Relaxed surfaces of Tl3CsIn4Se6 (C2/m)

Miller indices refer to the conventional cell with roughly a = 7.4 Å, b = 12.7 Å, c = 9.6 Å, beta = 103.9°. A slab's termination, or an adsorbate's site, needn't be the most stable one. Unless it was free, the lattice is the bulk crystal's, which may come from another functional.

A (001) slab (4 Cs, 16 In, 24 Se and 12 Tl atoms), relaxed in r2SCAN+rVV10:
56
Lattice="7.3373 0 0 -0.2284 12.8378 0 0 0 35.2817" pbc="T T F"
Tl 3.726 6.209 8.508
Tl 3.188 10.746 8.498
Tl 6.902 4.136 8.582
Se 5.711 10.687 10.233
Se 2.134 4.256 10.261
Se 2.432 8.274 10.32
Se 2.538 0.074 10.362
Se 6.216 1.942 10.443
Se 6.037 6.515 10.44
In 1.244 2.031 11.519
In 1.094 6.318 11.548
In 4.786 8.606 11.521
In 4.649 12.754 11.499
Cs 1.049 10.526 12.843
Cs 4.785 4.108 12.933
In 1.319 2.093 14.323
In 1.099 6.333 14.348
In 4.794 8.542 14.321
In 4.689 12.759 14.303
Se 0.029 0.009 15.29
Se 3.536 6.46 15.333
Se 0.131 4.159 15.515
Se 7.153 8.322 15.534
Se 3.674 10.617 15.532
Se 3.646 1.887 15.594
Tl 6.189 1.954 17.645
Tl 2.625 4.251 17.648
Tl 5.911 6.166 17.634
Tl 2.347 8.463 17.637
Tl 6.18 10.68 17.64
Tl 2.127 12.575 17.642
Se 1.382 2.095 19.747
Se 4.889 8.53 19.688
Se 4.633 12.638 19.75
Se 1.068 6.257 19.767
Se 4.999 3.957 19.949
Se 1.169 10.408 19.991
In 0.099 4.084 20.933
In 3.741 1.875 20.961
In -0.121 8.323 20.959
In 3.618 10.496 20.979
Cs 3.751 6.309 22.349
Cs -0.079 12.729 22.438
In 0.104 4.099 23.734
In 3.75 1.811 23.76
In -0.045 8.386 23.763
In 3.659 10.501 23.783
Se 2.498 3.902 24.842
Se 2.32 8.475 24.838
Se 5.998 10.343 24.92
Se 6.104 2.143 24.962
Se 6.402 6.161 25.021
Se 2.596 12.567 25.049
Tl 1.634 6.281 26.7
Tl 4.809 4.208 26.774
Tl 5.119 12.509 26.784

A (001) slab (2 Cs, 8 In, 12 Se and 6 Tl atoms), relaxed in r2SCAN+rVV10 with the first 12 atoms held:
28
Lattice="7.3373 0 0 -3.5545 6.4189 0 0 0 33.1908" pbc="T T F"
Cs 1.302 2.21 12.915
In 4.874 0.105 14.318
In -2.269 4.315 14.318
Se 3.761 6.381 15.307
Se 3.922 2.258 15.55
Se 0.075 4.525 15.55
Tl 2.344 0.25 17.641
Tl -0.917 2.171 17.641
Tl 2.605 4.42 17.641
Se 4.842 0.163 19.732
Se -2.203 4.315 19.732
Se 1.449 2.459 19.975
Tl 0.037 0.063 8.267
Tl 3.694 2.547 8.262
Tl 0.439 4.465 8.262
Se 2.561 0.009 10.074
Se -1.233 2.244 10.074
Se 2.682 4.551 10.432
In 4.889 0.252 11.485
In -2.148 4.399 11.485
In 3.88 2.322 21.042
In 0.152 4.519 21.042
Cs 0.064 0.109 22.245
In 3.856 2.362 23.967
In 0.199 4.518 23.967
Se 2.57 0.261 24.661
Se -1.017 2.375 24.661
Se 2.634 4.47 24.743

A (001) slab (2 Cs, 8 In, 12 Se and 6 Tl atoms), relaxed in r2SCAN+rVV10 with the first 12 atoms held:
28
Lattice="7.3373 0 0 -3.5545 6.4189 0 0 0 33.1908" pbc="T T F"
Cs 1.302 2.21 12.915
In 4.874 0.105 14.318
In -2.269 4.315 14.318
Se 3.761 6.381 15.307
Se 3.922 2.258 15.55
Se 0.075 4.525 15.55
Tl 2.344 0.25 17.641
Tl -0.917 2.171 17.641
Tl 2.605 4.42 17.641
Se 4.842 0.163 19.732
Se -2.203 4.315 19.732
Se 1.449 2.459 19.975
Tl 3.255 5.524 7.86
Tl 4.16 1.914 8.051
Tl -0.341 4.566 8.051
Se 6.064 2.147 10.268
Se -1.059 6.345 10.268
Se 2.599 4.411 10.437
In 4.867 0.069 11.504
In -2.297 4.292 11.504
In 3.88 2.322 21.03
In 0.152 4.519 21.03
Cs 0.065 0.11 22.241
In 3.852 2.355 23.951
In 0.194 4.511 23.951
Se 2.572 0.253 24.658
Se -1.024 2.372 24.658
Se 2.629 4.461 24.73

A (111) slab (6 Cs, 24 In, 36 Se and 18 Tl atoms), relaxed in r2SCAN+rVV10 with the first 36 atoms held:
84
Lattice="12.8774 0 0 -2.7081 14.4227 0 0 0 30.7597" pbc="T T F"
Se 8.742 5.513 12.895
Se 7.388 12.724 12.895
Tl 0 0 12.983
Cs 5.762 3.606 12.983
Tl -1.354 7.211 12.983
Cs 4.408 10.817 12.983
Se 2.782 1.698 13.071
Se 1.428 8.91 13.071
In 2.698 6.665 13.622
In 1.344 13.876 13.622
Se 0.716 5.026 14.295
Se -0.638 12.237 14.295
Tl 10.703 3.474 14.662
Tl 9.349 10.686 14.662
Se 8.148 1.388 14.771
Se 6.793 8.599 14.771
In 1.916 2.866 15.272
In 0.562 10.078 15.272
In 4.756 7.051 15.488
In 3.402 14.262 15.488
Se -0.122 1.318 15.989
Se -1.476 8.529 15.989
Tl 8.846 6.443 16.097
Tl 7.491 13.654 16.097
Se 5.955 4.891 16.464
Se 4.601 12.102 16.464
In 3.974 3.252 17.138
In 2.62 10.464 17.138
Se 5.244 1.007 17.689
Se 3.89 8.219 17.689
Tl 8.025 2.706 17.776
Cs 0.91 6.311 17.776
Tl 6.671 9.917 17.776
Cs -0.444 13.523 17.776
Se 10.807 4.404 17.864
Se 9.453 11.615 17.864
Se 6.252 6.189 8.248
Se 4.886 13.505 8.192
Cs 9.46 8.009 8.429
Tl 3.687 4.464 8.498
In 6.094 11.547 9.246
In 7.555 4.196 9.31
Se 4.332 9.644 9.434
Se 5.695 2.435 9.503
Tl 2.709 0.749 10.066
Se -0.987 5.963 10.054
Tl 1.417 8.234 10.083
Se -2.315 13.112 10.093
In 6.87 0.191 10.398
In 5.517 7.563 10.425
In 8.491 11.725 10.719
In 9.939 4.447 10.773
Tl 0.845 3.845 11.238
Se 3.428 6.008 11.155
Tl -0.486 11.094 11.212
Se 2.043 13.155 11.193
Se 10.895 2.206 11.706
Se 9.497 9.436 11.67
In 8.862 0.584 12.334
In 7.519 7.792 12.358
In 12.012 2.107 18.429
In 10.705 9.351 18.403
Se 9.997 0.495 19.048
Se 8.715 7.693 19.106
Tl 5.796 6.046 19.52
Tl 4.471 13.27 19.549
Se 3.225 3.903 19.584
Se 1.924 11.184 19.584
In 9.639 5.372 20.013
In 8.322 12.708 20.016
In -0.185 9.716 20.335
In 1.137 2.336 20.372
Tl 5.325 1.76 20.697
Se 7.589 4.011 20.683
Tl 3.903 9.122 20.67
Se 6.335 11.175 20.683
Se 2.385 0.246 21.297
Se 0.926 7.493 21.295
In -0.85 5.605 21.486
In -2.161 12.889 21.479
Tl 3.048 5.49 22.207
Cs 8.609 9.057 22.396
Se 0.592 3.751 22.546
Se -1.089 10.806 22.525
